Relaxed structures: Hg0.6875Cd0.3125Te/Zn0.125Cd0.125Mg0.75S0.125Te0.875 on CdTe(001)

Each layer is strained to the substrate's lattice, and an alloy is one quasirandom cell.

A superlattice of the two layers (Cd9Hg18Mg17S2Te46Zn4), relaxed in r2SCAN:
96
Lattice="9.232 0 0 0 9.232 0 0 0 37.6412" pbc="T T T"
Hg 4.598 4.645 0.75
Hg 0.017 0.022 0.834
Cd 4.608 9.22 0.774
Hg 0.025 4.61 0.86
Te 6.91 0.016 2.421
Te 6.9 4.617 2.417
Te 2.341 4.638 2.465
Te 2.333 9.224 2.453
Hg 2.33 2.31 4.075
Hg 6.914 2.318 4.073
Hg 2.319 6.936 4.116
Hg 6.921 6.931 4.051
Te 0.004 2.31 5.697
Te 4.624 2.309 5.732
Te 4.636 6.927 5.733
Te 9.22 6.931 5.712
Hg 0.003 4.614 7.34
Hg 0.001 0.01 7.352
Hg 4.626 0.002 7.371
Cd 4.624 4.616 7.358
Te 2.31 0.001 8.999
Te 6.933 0.008 9.013
Te 2.314 4.618 8.984
Te 6.926 4.615 8.993
Hg 2.325 2.315 10.637
Cd 6.92 2.32 10.636
Cd 2.32 6.917 10.625
Cd 6.924 6.918 10.626
Te 0.006 6.921 12.242
Te 0.002 2.316 12.257
Te 4.628 2.321 12.291
Te 4.62 6.916 12.267
Hg 0.001 0 13.879
Hg 0.001 4.622 13.894
Cd 4.619 9.225 13.896
Hg 4.627 4.625 13.957
Te 2.305 9.227 15.516
Te 6.931 9.21 15.521
Te 2.288 4.619 15.556
Te 6.955 4.634 15.572
Hg 6.963 2.283 17.147
Hg 2.274 2.289 17.167
Hg 2.27 6.938 17.176
Hg 6.972 6.945 17.228
Te 4.625 2.314 18.757
Te 4.601 6.921 18.798
Te 9.227 2.228 18.858
Te 0.025 7.003 18.9
Zn 0.026 0.019 20.34
Mg 4.598 0.021 20.299
Mg 4.615 4.597 20.32
Mg 9.226 4.596 20.369
Te 2.245 0.072 21.841
Te 6.988 9.19 21.764
Te 2.321 4.532 21.899
Te 6.903 4.656 21.898
Zn 2.293 2.286 23.347
Cd 6.896 2.248 23.412
Mg 2.334 6.928 23.359
Mg 6.887 6.977 23.458
Te 0.117 2.309 24.86
Te 4.463 2.26 24.904
Te 0.033 6.915 24.903
Te 4.568 6.966 25.031
Mg 0.026 4.603 26.422
Cd 0.144 0.008 26.49
Mg 4.573 4.562 26.486
Mg 4.385 0.052 26.619
Te 6.913 0.043 27.912
S 2.297 0.036 27.979
Te 6.959 4.547 27.976
Te 2.257 4.567 28.043
Mg 2.276 7.133 29.237
Mg 2.111 2.076 29.401
Mg 6.959 6.946 29.412
Mg 7.135 2.246 29.573
S 0.054 2.183 30.843
Te 4.577 2.266 30.754
Te 4.558 6.96 30.824
Te 0.066 7.041 30.906
Mg 0.085 4.391 32.093
Zn 0.033 0.19 32.212
Mg 4.554 4.578 32.271
Mg 4.596 0.036 32.363
Te 6.986 4.62 33.632
Te 7.053 0.026 33.69
Te 2.189 0.121 33.803
Te 2.258 4.509 33.834
Mg 6.998 6.917 35.22
Zn 2.281 2.304 35.329
Cd 6.94 2.343 35.304
Mg 2.247 6.934 35.259
Te 4.631 6.952 36.717
Te 0.096 2.325 36.84
Te 4.513 2.302 36.781
Te 9.227 6.922 36.862
